Relaxed structures from a DFT study of these cases:
- the reaction O-H* + Ru(EtCp)2 → O-Ru(EtCp)* + EtCpH (Ru(EtCp)2 = bis(ethylcyclopentadienyl)ruthenium) at a full inhibitor layer of aniline (bound by aniline + OH* → C6H6N* + H2O; 2.3 per nm²), less one molecule per cell, on hydroxylated monoclinic ZrO2(-111), with 4.5 bridging OH per nm²
- bis(ethylcyclopentadienyl)ruthenium adsorbed on a full inhibitor layer of aniline (bound by aniline + OH* → C6H6N* + H2O; 2.3 per nm²), less one molecule per cell, on hydroxylated monoclinic ZrO2(-111), with 4.5 bridging OH per nm²
- the reaction [C6H5N]H* + Ru(EtCp)2 → [C6H5N]Ru(EtCp)* + EtCpH (Ru(EtCp)2 = bis(ethylcyclopentadienyl)ruthenium) at a full inhibitor layer of aniline (bound by aniline + OH* → C6H6N* + H2O; 2.3 per nm²), less one molecule per cell, on hydroxylated monoclinic ZrO2(-111), with 4.5 bridging OH per nm²
- the reaction [C6H6N]* + Ru(EtCp)2 → EtCp* + [C6H6N]Ru(EtCp)* (Ru(EtCp)2 = bis(ethylcyclopentadienyl)ruthenium) at a full inhibitor layer of aniline (bound by aniline + OH* → C6H6N* + H2O; 2.3 per nm²) on hydroxylated monoclinic ZrO2(-111), with 4.5 bridging OH per nm²
- the reaction O-H* + Ru(EtCp)2 → O-Ru(EtCp)* + EtCpH (Ru(EtCp)2 = bis(ethylcyclopentadienyl)ruthenium) at a full inhibitor layer of aniline (bound by aniline + OH* → C6H6N* + H2O; 2.3 per nm²) on hydroxylated monoclinic ZrO2(-111), with 4.5 bridging OH per nm²
- bis(ethylcyclopentadienyl)ruthenium adsorbed on a full inhibitor layer of aniline (bound by aniline + OH* → C6H6N* + H2O; 2.3 per nm²) on hydroxylated monoclinic ZrO2(-111), with 4.5 bridging OH per nm²

They can include metastable forms and reference structures, such as a clean host or a free molecule. Learned potentials proposed many of the starting structures, and made any amorphous part.

A slab (C32H45N3O75RuZr36), relaxed in r2SCAN+rVV10 with the first 45 atoms held:
192
Lattice="11.9703 0 0 -4.9808 11.1149 0 0 0 30" pbc="T T F"
H 0.136 2.003 6.001
H 6.455 5.707 6.001
H 0.808 9.414 6
H 7.439 2.711 6.131
H 1.79 6.416 6.131
H -3.862 10.115 6.135
O -0.314 2.757 6.399
O 6.005 6.461 6.4
O 0.357 10.167 6.4
O 7.946 3.331 6.665
O 2.297 7.037 6.664
O -3.355 10.739 6.665
O 10.665 0.424 7.316
O 5.014 4.129 7.315
O -0.636 7.834 7.316
O 4.149 0.677 7.63
O 8.146 0.699 7.563
Zr 9.684 2.355 7.648
O -1.501 4.382 7.631
O 2.496 4.404 7.561
Zr 4.033 6.059 7.648
O -3.155 8.109 7.562
O 4.819 8.087 7.63
Zr -1.617 9.764 7.648
Zr 3.741 2.632 8.046
Zr -1.91 6.337 8.046
Zr 4.411 10.042 8.046
Zr 6.226 0.108 8.101
Zr 0.575 3.813 8.1
Zr 6.894 7.518 8.101
O 1.751 2.014 8.175
O 8.07 5.719 8.178
O 2.42 9.424 8.178
Zr 0.501 0.4 8.405
Zr 6.821 4.106 8.405
Zr 1.17 7.811 8.405
O 5.89 2.14 8.743
O 0.24 5.845 8.743
O 6.559 9.55 8.743
O -0.659 2.231 9.026
O 5.661 5.936 9.027
O 0.01 9.641 9.027
O 8.57 3.07 9.241
O 2.919 6.775 9.241
O -2.731 10.48 9.241
O 3.795 3.018 9.989
O -1.853 6.727 9.987
O 4.463 10.428 9.988
O 6.676 0.18 10.305
O 1.028 3.88 10.309
O 7.348 7.587 10.307
O 0.25 0.321 10.538
O 6.568 4.023 10.538
O 0.916 7.731 10.54
Zr 5.55 2.032 10.86
Zr -0.101 5.739 10.863
Zr 6.221 9.442 10.858
O 4.242 0.468 11.043
Zr -0.26 2.326 11.137
O -1.4 4.169 11.06
Zr 6.059 6.027 11.131
O 4.917 7.879 11.057
Zr 0.407 9.741 11.139
Zr 8.617 3.538 11.268
Zr 2.965 7.248 11.264
Zr -2.683 10.954 11.273
O 9.752 1.738 11.419
O 4.1 5.438 11.418
O -1.544 9.148 11.438
Zr 8.428 0.17 11.59
Zr 2.782 3.867 11.591
Zr -2.866 7.574 11.587
O 1.797 1.86 11.909
O 8.132 5.564 11.895
O 2.468 9.278 11.894
O 7.299 1.985 12.061
O 1.651 5.689 12.062
O -3.997 9.396 12.065
O 5.226 10.373 12.447
O 4.544 2.935 12.461
O -1.111 6.641 12.454
O 6.128 6.495 13.137
O -0.192 2.792 13.167
O 0.491 10.276 13.15
O 3.291 7.33 13.448
O 8.957 3.621 13.471
O -2.35 11.048 13.482
O 8.125 0.059 13.71
O 2.48 3.773 13.712
O -3.167 7.467 13.71
Zr 7.871 5.464 14.041
Zr 2.207 9.178 14.042
Zr 1.539 1.762 14.069
O 0.888 7.621 14.245
O 6.561 3.92 14.276
O 0.266 0.18 14.393
Zr 7.714 2.066 14.399
Zr 4.557 3.316 14.43
Zr 2.062 5.778 14.359
Zr -1.089 7.026 14.431
Zr -3.582 9.462 14.38
Zr 5.227 10.695 14.42
O 6.4 8.887 14.518
O 5.732 1.521 14.636
O 0.095 5.194 14.562
Zr 5.078 7.288 14.63
Zr -1.248 3.571 14.657
Zr -0.562 11.007 14.675
O 9.808 1.601 14.953
O 4.139 5.347 14.962
O -1.506 9.065 14.963
O 3.975 9.112 15.128
O 3.293 1.738 15.151
O -2.339 5.426 15.162
O 0.41 2.677 15.706
O 6.755 6.394 15.693
O 1.111 10.079 15.692
H 7.259 6.996 16.256
N 7.795 2.399 16.497
H 5.998 4.377 16.469
N 2.154 6.375 16.454
N -3.667 9.315 16.537
H 1.033 9.528 16.486
H 0.581 2.721 16.66
H -0.383 5.774 16.674
H 6.331 11.052 16.654
H 3.088 6.446 16.843
H 8.574 1.868 16.869
H -2.835 8.883 16.925
C -0.118 6.673 17.211
C 1.243 7.04 17.236
H 1.804 0.976 17.253
C 6.184 10.195 17.313
H 2.232 3.804 17.366
C 5.998 3.783 17.373
C 7.248 9.275 17.419
H -1.115 10.781 17.42
H 4.303 1.406 17.49
H 10.529 1.687 17.541
C 6.947 2.754 17.525
H -1.773 4.37 17.536
C 3.781 0.596 18.001
H -2.081 6.948 17.987
C -1.058 7.311 18.009
H 4.255 10.817 18.006
C 1.602 8.095 18.102
H 2.642 8.405 18.139
C 5.064 10.104 18.127
C 2.307 0.932 18.222
H 4.511 5.006 18.297
C 10.45 2.313 18.415
C 2.094 3.541 18.405
C -1.658 3.736 18.405
C 5.204 4.183 18.439
C 7.153 8.31 18.444
H 7.958 7.593 18.571
H 1.817 0.126 18.776
C 7.026 2.129 18.785
C -0.693 8.355 18.849
H 4.303 0.421 18.944
H 7.749 1.333 18.93
C 0.651 8.732 18.889
C 2.111 2.219 18.959
C 4.978 9.123 19.109
C 6.041 8.237 19.268
Ru 0.195 3.174 19.43
H 1.89 5.554 19.371
C 1.941 4.48 19.471
H -1.429 8.86 19.464
H 0.962 9.547 19.534
C 5.299 3.563 19.678
C 10.457 1.882 19.776
C 6.219 2.53 19.835
C -1.722 4.179 19.758
H 4.113 9.064 19.757
H 6 7.47 20.033
H 10.551 0.86 20.115
H -1.818 5.204 20.086
C 1.979 2.358 20.377
H 4.664 3.87 20.499
C 10.34 3.036 20.614
C 1.873 3.746 20.693
H 6.307 2.029 20.794
H 1.952 1.54 21.082
H 1.756 4.167 21.681
C 10.242 3.036 22.105
H 8.421 1.865 22.237
H 8.145 3.603 22.182
H 10.882 2.247 22.509
H -1.342 3.984 22.49
C 8.803 2.828 22.581
H 8.742 2.85 23.671

A slab (C32H45N3O75RuZr36), relaxed in r2SCAN+rVV10 with the first 45 atoms held:
192
Lattice="11.9703 0 0 -4.9808 11.1149 0 0 0 30" pbc="T T F"
H 0.136 2.003 6.001
H 6.455 5.707 6.001
H 0.808 9.414 6
H 7.439 2.711 6.131
H 1.79 6.416 6.131
H -3.862 10.115 6.135
O -0.314 2.757 6.399
O 6.005 6.461 6.4
O 0.357 10.167 6.4
O 7.946 3.331 6.665
O 2.297 7.037 6.664
O -3.355 10.739 6.665
O 10.665 0.424 7.316
O 5.014 4.129 7.315
O -0.636 7.834 7.316
O 4.149 0.677 7.63
O 8.146 0.699 7.563
Zr 9.684 2.355 7.648
O -1.501 4.382 7.631
O 2.496 4.404 7.561
Zr 4.033 6.059 7.648
O -3.155 8.109 7.562
O 4.819 8.087 7.63
Zr -1.617 9.764 7.648
Zr 3.741 2.632 8.046
Zr -1.91 6.337 8.046
Zr 4.411 10.042 8.046
Zr 6.226 0.108 8.101
Zr 0.575 3.813 8.1
Zr 6.894 7.518 8.101
O 1.751 2.014 8.175
O 8.07 5.719 8.178
O 2.42 9.424 8.178
Zr 0.501 0.4 8.405
Zr 6.821 4.106 8.405
Zr 1.17 7.811 8.405
O 5.89 2.14 8.743
O 0.24 5.845 8.743
O 6.559 9.55 8.743
O -0.659 2.231 9.026
O 5.661 5.936 9.027
O 0.01 9.641 9.027
O 8.57 3.07 9.241
O 2.919 6.775 9.241
O -2.731 10.48 9.241
O 3.797 3.019 9.989
O -1.854 6.725 9.991
O 4.462 10.429 9.991
O 6.681 0.179 10.31
O 1.029 3.883 10.308
O 7.346 7.591 10.308
O 0.249 0.318 10.537
O 6.568 4.021 10.541
O 0.92 7.731 10.54
Zr 5.552 2.032 10.867
Zr -0.102 5.74 10.866
Zr 6.214 9.447 10.87
O 4.25 0.466 11.052
Zr -0.258 2.321 11.125
O -1.402 4.176 11.061
Zr 6.061 6.033 11.13
O 4.913 7.879 11.054
Zr 0.413 9.739 11.134
Zr 8.616 3.539 11.263
Zr 2.966 7.247 11.268
Zr -2.68 10.948 11.263
O 9.751 1.738 11.413
O 4.101 5.441 11.425
O -1.546 9.148 11.421
Zr 8.44 0.162 11.603
Zr 2.787 3.866 11.588
Zr -2.866 7.578 11.592
O 1.813 1.856 11.895
O 8.129 5.572 11.889
O 2.469 9.274 11.908
O 7.304 1.978 12.076
O 1.649 5.689 12.067
O -3.996 9.397 12.062
O 4.541 2.936 12.462
O -1.091 6.671 12.468
O 5.212 10.365 12.464
O -0.187 2.787 13.133
O 6.138 6.524 13.134
O 0.476 10.217 13.156
O 8.935 3.629 13.446
O 3.276 7.332 13.464
O -2.348 11.032 13.472
O 8.128 0.054 13.741
O 2.469 3.759 13.716
O -3.172 7.47 13.717
Zr 1.547 1.754 14.038
Zr 7.855 5.467 14.035
Zr 2.205 9.173 14.06
O 0.24 0.213 14.3
O 6.542 3.906 14.258
Zr 7.707 2.071 14.382
Zr 4.556 3.324 14.442
Zr 2.057 5.757 14.365
O 0.911 7.609 14.393
Zr -3.592 9.478 14.371
O 0.077 5.181 14.528
Zr -1.099 7.012 14.453
O 6.392 8.897 14.497
Zr 5.216 10.709 14.469
O 5.751 1.474 14.585
Zr -1.252 3.576 14.606
Zr 5.083 7.297 14.638
Zr -0.574 10.985 14.662
O 4.12 5.359 14.944
O 9.784 1.659 14.952
O -1.536 9.051 14.999
O 3.307 1.72 15.147
O -2.35 5.405 15.139
O 3.966 9.096 15.152
O 0.426 2.694 15.721
O 6.745 6.376 15.679
O 1.077 10.081 15.728
H 0.968 3.321 16.221
H 0.928 9.435 16.434
N 7.798 2.67 16.487
H 6.65 5.815 16.463
N 1.99 5.916 16.545
N -3.762 9.685 16.519
H 11.52 0.649 16.576
H 5.183 2.288 16.638
H -0.611 5.435 16.834
H 8.734 2.718 16.875
H 2.934 6.036 16.902
H -3.132 9.016 16.956
C 5.524 3.19 17.134
C 6.163 10.874 17.07
C 6.918 3.397 17.246
C 7.008 9.744 17.187
C -0.282 6.355 17.292
C 1.095 6.664 17.279
H 9.292 0.695 17.616
H 1.376 1.153 17.666
H 3.554 3.774 17.711
C 4.929 10.924 17.722
C 4.613 3.98 17.821
H -1.366 10.823 17.882
H -2.249 6.857 17.964
C -1.201 7.145 17.98
C 1.498 7.792 18.025
H 2.55 8.063 18.027
C 6.532 8.676 17.977
H 7.145 7.785 18.061
H -0.365 2.691 18.227
C 7.339 4.394 18.156
H 8.404 4.557 18.297
C 2.158 1.326 18.386
C 3.357 0.561 18.495
C 4.488 9.865 18.499
C 5.308 8.742 18.62
C 5.044 4.992 18.669
C -0.787 8.263 18.692
C 0.575 8.565 18.716
H 1.442 4.283 18.94
C 6.417 5.163 18.854
H 3.535 9.916 19.009
H 4.329 5.592 19.218
H 4.987 7.904 19.23
H -1.492 8.893 19.22
C -0.268 3.019 19.265
H 0.919 9.431 19.274
C 2.175 2.343 19.395
H -0.953 3.856 19.423
C 4.129 1.096 19.571
C 1.165 3.433 19.582
H 6.777 5.912 19.553
H 5.1 0.751 19.894
H -0.578 2.185 19.898
C 3.402 2.193 20.124
H -3.626 8.71 20.076
H 6.439 10.586 20.327
Ru 2.222 0.391 20.362
H 1.228 3.8 20.611
C -3.61 9.532 20.776
H 3.725 2.824 20.939
C -4.628 10.523 20.914
C -2.584 9.811 21.729
H -1.681 9.235 21.869
C 0.754 0.296 21.958
H 0.201 1.154 22.312
C -2.958 10.98 22.468
H 4.631 0.844 22.591
C 4.277 0.376 23.511
H -0.38 10.448 23.5
C 2.761 0.485 23.613
H 2.468 1.536 23.685
H 4.761 0.862 24.359
H 2.425 0.011 24.544

A slab (C32H45N3O75RuZr36), relaxed in r2SCAN+rVV10 with the first 45 atoms held:
192
Lattice="11.9703 0 0 -4.9808 11.1149 0 0 0 30" pbc="T T F"
H 0.136 2.003 6.001
H 6.455 5.707 6.001
H 0.808 9.414 6
H 7.439 2.711 6.131
H 1.79 6.416 6.131
H -3.862 10.115 6.135
O -0.314 2.757 6.399
O 6.005 6.461 6.4
O 0.357 10.167 6.4
O 7.946 3.331 6.665
O 2.297 7.037 6.664
O -3.355 10.739 6.665
O 10.665 0.424 7.316
O 5.014 4.129 7.315
O -0.636 7.834 7.316
O 4.149 0.677 7.63
O 8.146 0.699 7.563
Zr 9.684 2.355 7.648
O -1.501 4.382 7.631
O 2.496 4.404 7.561
Zr 4.033 6.059 7.648
O -3.155 8.109 7.562
O 4.819 8.087 7.63
Zr -1.617 9.764 7.648
Zr 3.741 2.632 8.046
Zr -1.91 6.337 8.046
Zr 4.411 10.042 8.046
Zr 6.226 0.108 8.101
Zr 0.575 3.813 8.1
Zr 6.894 7.518 8.101
O 1.751 2.014 8.175
O 8.07 5.719 8.178
O 2.42 9.424 8.178
Zr 0.501 0.4 8.405
Zr 6.821 4.106 8.405
Zr 1.17 7.811 8.405
O 5.89 2.14 8.743
O 0.24 5.845 8.743
O 6.559 9.55 8.743
O -0.659 2.231 9.026
O 5.661 5.936 9.027
O 0.01 9.641 9.027
O 8.57 3.07 9.241
O 2.919 6.775 9.241
O -2.731 10.48 9.241
O 3.798 3.02 9.989
O -1.853 6.725 9.991
O 4.462 10.43 9.991
O 6.682 0.179 10.31
O 1.029 3.884 10.307
O 7.347 7.592 10.308
O 0.249 0.318 10.537
O 6.568 4.022 10.541
O 0.92 7.731 10.54
Zr 5.552 2.033 10.867
Zr -0.102 5.74 10.866
Zr 6.214 9.447 10.87
O 4.25 0.466 11.05
Zr -0.258 2.322 11.125
O -1.402 4.176 11.06
Zr 6.062 6.033 11.13
O 4.913 7.878 11.053
Zr 0.413 9.739 11.133
Zr 8.616 3.539 11.263
Zr 2.967 7.247 11.269
Zr -2.68 10.949 11.263
O 9.751 1.738 11.414
O 4.102 5.441 11.426
O -1.545 9.149 11.421
Zr 8.441 0.162 11.603
Zr 2.787 3.867 11.589
Zr -2.865 7.578 11.592
O 1.813 1.858 11.893
O 8.129 5.572 11.889
O 2.47 9.274 11.908
O 7.304 1.978 12.076
O 1.649 5.689 12.069
O -3.996 9.397 12.062
O 4.54 2.935 12.463
O -1.091 6.67 12.467
O 5.212 10.363 12.465
O -0.185 2.79 13.131
O 6.138 6.526 13.135
O 0.48 10.222 13.153
O 8.935 3.63 13.446
O 3.278 7.332 13.466
O -2.347 11.034 13.469
O 8.129 0.056 13.742
O 2.471 3.76 13.717
O -3.172 7.471 13.717
Zr 1.549 1.755 14.037
Zr 7.856 5.468 14.035
Zr 2.207 9.174 14.059
O 0.24 0.214 14.294
O 6.541 3.908 14.257
Zr 7.707 2.073 14.383
Zr 4.556 3.324 14.444
Zr 2.058 5.759 14.369
O 0.911 7.61 14.39
Zr -3.591 9.48 14.369
O 0.078 5.183 14.53
Zr -1.099 7.013 14.453
O 6.394 8.898 14.501
Zr 5.217 10.71 14.468
O 5.752 1.477 14.588
Zr -1.251 3.576 14.605
Zr 5.084 7.297 14.639
Zr -0.573 10.985 14.657
O 4.12 5.359 14.95
O 9.787 1.66 14.952
O -1.534 9.052 14.993
O 3.308 1.719 15.15
O -2.349 5.406 15.139
O 3.968 9.096 15.153
O 0.432 2.694 15.715
O 6.746 6.377 15.68
O 1.077 10.084 15.725
H 0.974 3.317 16.219
H 0.927 9.437 16.43
N 7.801 2.676 16.485
H 6.654 5.817 16.465
N -3.751 9.699 16.517
H 11.521 0.653 16.572
N 1.987 5.925 16.55
H 5.188 2.283 16.657
H -0.617 5.454 16.835
H 8.738 2.724 16.87
H 2.93 6.041 16.911
H -3.114 9.037 16.955
C 6.169 10.878 17.07
C 5.529 3.186 17.154
C 6.923 3.402 17.248
C 7.02 9.753 17.189
C -0.287 6.378 17.284
C 1.092 6.681 17.277
H 9.296 0.693 17.619
H 1.373 1.133 17.719
C 4.937 10.925 17.725
H 3.563 3.746 17.769
C 4.621 3.965 17.856
H -2.257 6.895 17.934
C -1.207 7.18 17.955
C 1.494 7.814 18.016
H 2.547 8.079 18.025
C 6.552 8.686 17.982
H -1.27 10.984 18.022
H -0.432 2.699 18.064
C 7.348 4.406 18.148
H 7.168 7.797 18.066
H 8.414 4.58 18.271
C 2.111 1.364 18.47
C 4.505 9.867 18.509
C 3.359 0.692 18.627
C 5.33 8.747 18.63
C 5.057 4.982 18.697
C -0.795 8.307 18.655
C 0.569 8.6 18.69
C 6.43 5.168 18.859
H 1.209 4.303 19.041
H 3.553 9.915 19.023
C -0.442 2.926 19.133
H 5.015 7.909 19.243
H -1.503 8.946 19.169
H 0.912 9.471 19.24
H -1.2 3.692 19.314
H 4.345 5.574 19.259
C 2.016 2.387 19.468
C 0.927 3.404 19.609
H 6.794 5.922 19.55
C 4.049 1.289 19.725
H -0.736 2.011 19.65
H -3.637 8.756 20.047
H 5.032 1.024 20.083
C 3.221 2.33 20.243
Ru 2.176 0.436 20.454
H 6.404 10.572 20.474
H 0.867 3.719 20.655
C -3.609 9.538 20.788
C -4.636 10.501 21.02
H 3.472 2.988 21.062
C -2.557 9.784 21.72
H -1.641 9.22 21.808
H -0.678 1.791 21.943
C 0.749 0.231 22.102
C -2.94 10.895 22.529
C -0.072 1.318 22.721
H 1.497 2.806 22.794
H 2.624 0.204 23.331
H 11.185 0.862 23.42
C 0.746 2.372 23.456
H 0.106 3.173 23.827
H 1.267 1.943 24.314

A slab (C18H27N3O75Zr36), relaxed in r2SCAN+rVV10 with the first 45 atoms held:
159
Lattice="11.9703 0 0 -4.9808 11.1149 0 0 0 27.5" pbc="T T F"
H 0.136 2.003 6.001
H 6.455 5.707 6.001
H 0.808 9.414 6
H 7.439 2.711 6.131
H 1.79 6.416 6.131
H -3.862 10.115 6.135
O -0.314 2.757 6.399
O 6.005 6.461 6.4
O 0.357 10.167 6.4
O 7.946 3.331 6.665
O 2.297 7.037 6.664
O -3.355 10.739 6.665
O 10.665 0.424 7.316
O 5.014 4.129 7.315
O -0.636 7.834 7.316
O 4.149 0.677 7.63
O 8.146 0.699 7.563
Zr 9.684 2.355 7.648
O -1.501 4.382 7.631
O 2.496 4.404 7.561
Zr 4.033 6.059 7.648
O -3.155 8.109 7.562
O 4.819 8.087 7.63
Zr -1.617 9.764 7.647
Zr 3.741 2.632 8.046
Zr -1.91 6.337 8.046
Zr 4.411 10.042 8.046
Zr 6.226 0.108 8.101
Zr 0.575 3.813 8.1
Zr 6.894 7.518 8.101
O 1.751 2.014 8.175
O 8.07 5.719 8.178
O 2.42 9.424 8.178
Zr 0.501 0.4 8.405
Zr 6.821 4.106 8.405
Zr 1.17 7.811 8.405
O 5.89 2.14 8.743
O 0.24 5.845 8.743
O 6.559 9.55 8.743
O -0.659 2.231 9.026
O 5.661 5.936 9.027
O 0.01 9.641 9.027
O 8.57 3.07 9.241
O 2.919 6.775 9.241
O -2.731 10.48 9.241
O 3.794 3.023 9.989
O -1.853 6.723 9.99
O 4.468 10.433 9.99
O 6.678 0.181 10.309
O 1.031 3.885 10.31
O 7.349 7.588 10.308
O 0.251 0.32 10.54
O 6.57 4.025 10.538
O 0.918 7.728 10.541
Zr 5.545 2.038 10.871
Zr -0.098 5.738 10.866
Zr 6.217 9.445 10.868
O 4.245 0.468 11.049
Zr -0.256 2.327 11.131
O -1.4 4.172 11.054
Zr 6.061 6.03 11.13
O 4.915 7.88 11.05
Zr 0.411 9.741 11.135
Zr 8.62 3.54 11.262
Zr 2.966 7.249 11.264
Zr -2.681 10.949 11.265
O 9.756 1.737 11.42
O 4.1 5.447 11.418
O -1.548 9.144 11.422
Zr 8.438 0.165 11.592
Zr 2.793 3.869 11.598
Zr -2.864 7.572 11.589
O 1.806 1.863 11.899
O 8.129 5.566 11.895
O 2.475 9.279 11.89
O 7.306 1.987 12.061
O 1.651 5.688 12.077
O -3.998 9.393 12.064
O 4.541 2.956 12.461
O -1.105 6.643 12.465
O 5.216 10.354 12.469
O 6.132 6.514 13.137
O 0.482 10.224 13.144
O -0.195 2.797 13.151
O 8.951 3.627 13.461
O 3.286 7.344 13.452
O -2.344 11.036 13.463
O 8.131 0.061 13.722
O 2.476 3.765 13.736
O -3.177 7.468 13.719
Zr 1.547 1.754 14.041
Zr 7.861 5.464 14.037
Zr 2.207 9.178 14.037
O 0.243 0.206 14.299
O 6.557 3.92 14.285
O 0.898 7.612 14.297
Zr 7.706 2.071 14.36
Zr 2.062 5.778 14.369
Zr -1.093 7.021 14.445
Zr -3.577 9.478 14.362
O 5.722 1.487 14.493
Zr 4.548 3.309 14.468
Zr 5.224 10.712 14.461
Zr -1.247 3.569 14.645
O 0.097 5.178 14.59
Zr 5.077 7.301 14.629
O 6.403 8.904 14.556
Zr -0.565 11.003 14.659
O 9.772 1.648 14.985
O 4.123 5.378 14.954
O -1.516 9.046 14.959
O 3.297 1.705 15.142
O 3.97 9.11 15.149
O -2.349 5.413 15.151
O 0.423 2.647 15.732
O 6.738 6.374 15.714
O 1.103 10.079 15.687
H 0.969 3.184 16.317
H 7.24 6.993 16.258
H 0.985 9.491 16.449
N 7.533 2.281 16.507
N 2.061 6.222 16.52
N -3.666 9.596 16.514
H 11.627 0.555 16.606
H 5.876 4.364 16.625
H -0.523 5.679 16.755
H 8.126 1.555 16.899
H 3 6.382 16.871
H -2.933 9.05 16.956
C 5.483 3.454 17.07
C 6.327 2.323 17.169
C -0.224 6.595 17.242
C 6.316 10.812 17.183
C 1.149 6.93 17.262
C 7.177 9.697 17.302
H 3.606 4.353 17.591
C 4.225 3.466 17.681
H 9.541 0.691 17.881
C 5.85 1.234 17.927
H -2.198 6.992 17.945
C 5.157 10.902 17.949
H 6.481 0.355 18.017
C -1.163 7.322 17.965
C 1.518 8.028 18.072
H 2.566 8.314 18.119
C 6.811 8.701 18.229
C 3.763 2.37 18.392
H 7.464 7.843 18.369
C 4.597 1.259 18.517
C -0.786 8.417 18.731
H 2.781 2.376 18.848
C 0.569 8.744 18.789
C 4.794 9.893 18.831
C 5.641 8.795 18.968
H 4.259 0.395 19.079
H -1.519 8.98 19.296
H 0.894 9.576 19.406
H 3.896 9.977 19.429
H 5.392 8.005 19.668

A slab (C32H45N3O75RuZr36), relaxed in r2SCAN+rVV10 with the first 45 atoms held:
192
Lattice="11.9703 0 0 -4.9808 11.1149 0 0 0 30" pbc="T T F"
H 0.136 2.003 6.001
H 6.455 5.707 6.001
H 0.808 9.414 6
H 7.439 2.711 6.131
H 1.79 6.416 6.131
H -3.862 10.115 6.135
O -0.314 2.757 6.399
O 6.005 6.461 6.4
O 0.357 10.167 6.4
O 7.946 3.331 6.665
O 2.297 7.037 6.664
O -3.355 10.739 6.665
O 10.665 0.424 7.316
O 5.014 4.129 7.315
O -0.636 7.834 7.316
O 4.149 0.677 7.63
O 8.146 0.699 7.563
Zr 9.684 2.355 7.648
O -1.501 4.382 7.631
O 2.496 4.404 7.561
Zr 4.033 6.059 7.648
O -3.155 8.109 7.562
O 4.819 8.087 7.63
Zr -1.617 9.764 7.648
Zr 3.741 2.632 8.046
Zr -1.91 6.337 8.046
Zr 4.411 10.042 8.046
Zr 6.226 0.108 8.101
Zr 0.575 3.813 8.1
Zr 6.894 7.518 8.101
O 1.751 2.014 8.175
O 8.07 5.719 8.178
O 2.42 9.424 8.178
Zr 0.501 0.4 8.405
Zr 6.821 4.106 8.405
Zr 1.17 7.811 8.405
O 5.89 2.14 8.743
O 0.24 5.845 8.743
O 6.559 9.55 8.743
O -0.659 2.231 9.026
O 5.661 5.936 9.027
O 0.01 9.641 9.027
O 8.57 3.07 9.241
O 2.919 6.775 9.241
O -2.731 10.48 9.241
O 3.795 3.018 9.99
O -1.853 6.728 9.987
O 4.463 10.427 9.989
O 6.677 0.181 10.306
O 1.028 3.881 10.309
O 7.348 7.588 10.309
O 0.249 0.32 10.54
O 6.567 4.023 10.539
O 0.916 7.73 10.541
Zr 5.551 2.031 10.859
Zr -0.101 5.739 10.863
Zr 6.221 9.443 10.858
O 4.243 0.468 11.043
Zr -0.261 2.326 11.137
O -1.4 4.169 11.059
Zr 6.059 6.026 11.131
O 4.918 7.878 11.062
Zr 0.407 9.741 11.138
Zr 8.617 3.538 11.269
Zr 2.965 7.247 11.264
Zr -2.683 10.955 11.273
O 9.752 1.738 11.42
O 4.099 5.438 11.418
O -1.545 9.149 11.44
Zr 8.428 0.17 11.591
Zr 2.781 3.866 11.59
Zr -2.867 7.573 11.587
O 1.797 1.862 11.909
O 8.132 5.564 11.897
O 2.468 9.277 11.896
O 7.298 1.985 12.063
O 1.65 5.689 12.065
O -3.997 9.396 12.066
O 5.224 10.371 12.448
O 4.547 2.937 12.462
O -1.111 6.641 12.454
O 6.127 6.489 13.14
O 0.492 10.276 13.149
O -0.192 2.794 13.167
O 3.291 7.329 13.45
O 8.955 3.621 13.473
O -2.35 11.05 13.481
O 8.123 0.059 13.713
O 2.48 3.774 13.713
O -3.168 7.467 13.713
Zr 7.872 5.463 14.045
Zr 2.207 9.178 14.042
Zr 1.538 1.764 14.07
O 0.887 7.622 14.249
O 6.562 3.92 14.294
O 0.265 0.181 14.385
Zr 7.714 2.066 14.402
Zr 4.558 3.316 14.429
Zr 2.061 5.779 14.359
Zr -1.089 7.028 14.43
Zr -3.581 9.464 14.376
Zr 5.227 10.693 14.422
O 6.4 8.887 14.52
O 5.732 1.521 14.638
O 0.095 5.194 14.564
Zr 5.078 7.286 14.63
Zr -1.248 3.571 14.66
Zr -0.561 11.006 14.672
O 9.809 1.601 14.952
O 4.138 5.345 14.967
O -1.507 9.067 14.961
O 3.974 9.111 15.131
O 3.292 1.74 15.152
O -2.338 5.425 15.164
O 0.407 2.674 15.709
O 6.757 6.397 15.697
O 1.108 10.079 15.694
H 7.263 7.01 16.246
N 7.803 2.39 16.501
H 6.018 4.38 16.505
N 2.151 6.376 16.454
N -3.667 9.333 16.534
H 1.02 9.516 16.477
H 6.342 11.084 16.638
H 0.59 2.75 16.659
H -0.394 5.807 16.657
H 3.086 6.44 16.842
H 8.58 1.849 16.862
H -2.837 8.897 16.925
C -0.12 6.698 17.203
C 1.246 7.046 17.236
H 1.811 0.99 17.25
C 6.189 10.23 17.301
H 2.25 3.811 17.353
C 6.023 3.779 17.405
C 7.247 9.306 17.415
H -1.115 10.783 17.44
H 4.31 1.405 17.507
C 6.962 2.74 17.538
H -1.741 4.396 17.506
H 10.54 1.709 17.553
C 3.779 0.6 18.017
H -2.082 6.987 17.977
C -1.054 7.337 18.006
H 4.262 10.867 17.987
C 1.615 8.09 18.113
C 5.068 10.152 18.116
C 2.305 0.945 18.224
H 2.657 8.389 18.153
C 10.46 2.349 18.417
C 2.11 3.555 18.394
C -1.635 3.773 18.384
H 4.555 5.006 18.355
C 7.148 8.351 18.45
C 5.239 4.173 18.482
H 7.949 7.631 18.582
H 1.806 0.143 18.776
C 7.042 2.096 18.788
H 7.754 1.288 18.917
C -0.679 8.368 18.858
C 0.669 8.731 18.902
H 4.291 0.427 18.965
C 2.116 2.235 18.955
C 4.977 9.182 19.107
H 1.914 5.575 19.349
C 6.036 8.292 19.275
Ru 0.21 3.209 19.419
C 1.961 4.501 19.455
H -1.41 8.875 19.475
H 0.988 9.537 19.555
C 5.337 3.537 19.713
C -1.694 4.238 19.731
C 10.462 1.939 19.785
C 6.245 2.491 19.85
H 4.11 9.132 19.755
H -1.774 5.269 20.043
H 5.991 7.532 20.047
H 10.552 0.921 20.139
C 1.981 2.383 20.372
H 4.713 3.842 20.543
C 10.356 3.107 20.605
C 1.885 3.773 20.681
H 6.336 1.977 20.801
H 1.939 1.568 21.08
H 1.762 4.199 21.666
C 10.261 3.136 22.097
H 8.157 3.678 22.153
H 8.454 1.947 22.266
H 10.908 2.361 22.517
H -1.331 4.095 22.461
C 8.824 2.926 22.578
H 8.762 2.982 23.666
